Relaxed structures: P42/nmc HfO2(101) on P-3m1 CaZn2As2(0001)

2 cells of HfO2(101) on 3 of CaZn2As2(0001), with [1-1-1] along [1-100]; the film is strained by +0.4% and −1.0% in the plane and +0.9% along its normal. The learned potential PET-MAD placed the film on the substrate, for up to three pairs of terminations. DFT then relaxed up to 6 Å on each side of the interface, with the rest of the substrate held and the rest of the film rigid, and the same atoms of each slab alone.

The interface (24 As, 12 Ca, 28 Hf, 56 O and 24 Zn atoms), relaxed in r2SCAN+rVV10:
144
Lattice="0 7.1596 0 -6.2004 -3.5798 0 0 0 60.48" pbc="T T F"
Zn -4.133 -2.385 6.638
Zn -2.067 1.195 6.638
Zn 0 4.774 6.638
As -2.07 -1.192 7.012
As -4.136 2.387 7.012
As -0.003 2.387 7.012
Ca -6.198 -3.575 8.952
Ca -4.131 0.005 8.952
Ca -2.064 3.585 8.952
As -4.134 -2.386 10.753
As -2.067 1.194 10.753
As 0 4.773 10.753
Zn -2.067 -1.193 11.52
Zn -4.134 2.386 11.52
Zn 0 2.386 11.52
Zn -4.134 -2.386 13.334
Zn -2.067 1.193 13.334
Zn 0 4.773 13.334
As -2.067 -1.193 14.106
As -4.134 2.386 14.106
As 0 2.386 14.106
Ca -4.134 0 15.908
Ca 0 0 15.908
Ca -2.067 3.58 15.908
As -4.134 -2.386 17.71
As -2.067 1.193 17.71
As 0 4.773 17.71
Zn -2.067 -1.193 18.482
Zn -4.134 2.386 18.482
Zn 0 2.386 18.482
Zn -4.134 -2.386 20.297
Zn -2.067 1.193 20.297
Zn 0 4.773 20.297
As -2.067 -1.193 21.069
As -4.134 2.386 21.069
As 0 2.386 21.069
Ca -4.134 0 22.871
Ca 0 0 22.871
Ca -2.067 3.58 22.871
As -4.134 -2.386 24.673
As -2.067 1.193 24.673
As 0 4.773 24.673
Zn -2.067 -1.193 25.445
Zn -4.134 2.386 25.445
Zn 0 2.386 25.445
Zn -4.134 -2.386 27.26
Zn -2.067 1.193 27.26
Zn 0 4.773 27.26
As -6.196 -1.194 28.025
As -4.139 2.387 28.026
As -2.065 5.963 28.03
Ca -4.113 0.029 29.826
Ca -0.033 -0.005 29.829
Ca -2.054 3.548 29.816
As -4.123 4.776 31.427
As -6.189 1.133 31.774
As -2.09 1.246 31.919
Zn -6.088 -1.263 32.249
Zn -4.234 2.524 32.303
Zn -2.109 5.923 32.255
O -2.062 5.297 34.173
O -5.048 2.895 34.265
O -5.317 -1.027 34.44
Hf -0.173 4.577 34.798
O -2.063 0.828 35.046
Hf -3.378 -0.83 35.28
Hf -0.007 0.803 35.261
Hf -3.23 2.542 35.397
O -1.318 3.259 35.802
O -4.491 0.955 35.871
O -4.025 4.402 36.058
O -0.56 6.098 36.172
O -0.045 1.24 37.225
O -3.109 -0.72 37.292
O -3.072 2.433 37.499
O -6.15 0.719 37.95
Hf -4.183 0.81 38.241
Hf -1.111 2.68 38.216
Hf -4.161 4.453 38.164
Hf -1.016 6.15 38.163
O -5.258 2.887 38.795
O -2.225 4.571 38.781
O -4.959 -1.121 39.099
O -1.895 0.689 39.07
O -4.188 0.991 40.273
O -1.088 2.781 40.273
O -3.978 4.198 40.575
O -0.878 5.988 40.575
Hf -5.103 -1.008 41.144
Hf -2.003 0.782 41.144
Hf -5.117 2.59 41.178
Hf -2.017 4.38 41.178
O -3.144 -0.821 41.756
O -0.044 0.969 41.756
O -6.029 0.594 42.05
O -2.929 2.384 42.05
O -5.191 2.729 43.231
O -2.091 4.519 43.231
O -4.982 -1.223 43.532
O -1.882 0.567 43.532
Hf -6.12 -2.831 44.136
Hf -3.02 -1.041 44.136
Hf -6.106 0.73 44.102
Hf -3.006 2.52 44.102
O -4.147 0.917 44.714
O -1.047 2.707 44.714
O -3.933 4.122 45.008
O -0.833 5.911 45.008
O -6.195 -2.692 46.189
O -3.095 -0.902 46.189
O -5.985 0.515 46.49
O -2.885 2.305 46.49
Hf -4.023 0.697 47.094
Hf -0.923 2.486 47.094
Hf -4.009 4.258 47.06
Hf -0.909 6.048 47.06
O -5.151 2.655 47.672
O -2.05 4.445 47.672
O -4.936 -1.3 47.966
O -1.836 0.49 47.966
O -4.084 0.803 49.154
O -0.984 2.593 49.154
O -3.886 4.042 49.43
O -0.786 5.832 49.43
Hf -5.014 -1.164 50.044
Hf -1.914 0.626 50.044
Hf -5.013 2.413 50.026
Hf -1.913 4.203 50.026
O -6.133 -2.802 50.659
O -3.033 -1.012 50.659
O -5.951 0.449 50.913
O -2.85 2.239 50.913
O -5.081 2.518 52.071
O -1.981 4.308 52.071
O -4.88 -1.388 52.302
O -1.78 0.402 52.302
Hf -5.994 -3.016 52.904
Hf -2.894 -1.226 52.904
Hf -6.044 0.606 52.98
Hf -2.944 2.396 52.98
O -4.016 0.687 53.623
O -0.915 2.477 53.623
O -3.89 4.008 53.832
O -0.79 5.798 53.832

The strained slab of P42/nmc HfO2(101) alone (28 Hf and 56 O atoms), relaxed in r2SCAN+rVV10:
84
Lattice="0 7.1596 0 -6.2004 -3.5798 0 0 0 33.6" pbc="T T F"
O -5.192 2.859 7.138
O -2.043 4.709 7.098
O -5.129 -1.004 7.335
O -2.026 0.801 7.346
Hf -6.182 -2.711 7.977
Hf -3.084 -0.933 7.982
Hf -0.101 4.463 8.041
Hf -3.191 2.623 8.065
O -4.278 1.034 8.663
O -1.189 2.859 8.661
O -3.993 4.344 8.865
O -0.922 6.142 8.892
O -0.037 1.052 10.031
O -3.159 -0.761 10.052
O -6.125 0.69 10.308
O -3.028 2.467 10.298
Hf -4.151 0.823 10.917
Hf -1.045 2.622 10.913
Hf -4.13 4.42 10.916
Hf -1.03 6.2 10.935
O -5.256 2.798 11.524
O -2.155 4.576 11.525
O -5.035 -1.115 11.8
O -1.925 0.679 11.796
O -4.194 0.982 12.991
O -1.094 2.772 12.991
O -3.985 4.189 13.292
O -0.884 5.979 13.292
Hf -5.109 -1.017 13.861
Hf -2.009 0.773 13.861
Hf -5.123 2.581 13.895
Hf -2.023 4.371 13.895
O -3.15 -0.83 14.474
O -0.05 0.96 14.474
O -6.035 0.584 14.767
O -2.935 2.374 14.767
O -5.197 2.72 15.948
O -2.097 4.51 15.948
O -4.988 -1.232 16.25
O -1.888 0.557 16.25
Hf -6.112 0.721 16.819
Hf -3.012 2.511 16.819
Hf -6.126 -2.841 16.853
Hf -3.026 -1.051 16.853
O -4.153 0.908 17.431
O -1.053 2.698 17.431
O -3.939 4.112 17.725
O -0.839 5.902 17.725
O -3.101 -0.912 18.906
O 0 0.878 18.906
O -5.991 0.505 19.207
O -2.891 2.295 19.207
Hf -4.029 0.687 19.811
Hf -0.929 2.477 19.811
Hf -4.016 4.249 19.777
Hf -0.915 6.039 19.777
O -5.157 2.646 20.389
O -2.057 4.436 20.389
O -4.942 -1.309 20.683
O -1.842 0.48 20.683
O -4.09 0.794 21.871
O -0.99 2.584 21.871
O -3.892 4.033 22.148
O -0.792 5.823 22.148
Hf -5.019 2.404 22.743
Hf -1.919 4.194 22.743
Hf -5.02 -1.174 22.761
Hf -1.92 0.616 22.761
O -6.139 -2.811 23.377
O -3.039 -1.021 23.377
O -5.957 0.44 23.63
O -2.857 2.23 23.63
O -5.087 2.509 24.788
O -1.987 4.299 24.788
O -4.886 -1.397 25.019
O -1.786 0.393 25.019
Hf -6 -3.025 25.622
Hf -2.9 -1.235 25.622
Hf -6.05 0.597 25.698
Hf -2.95 2.387 25.698
O -4.022 0.678 26.34
O -0.921 2.468 26.34
O -3.896 3.999 26.549
O -0.796 5.789 26.549
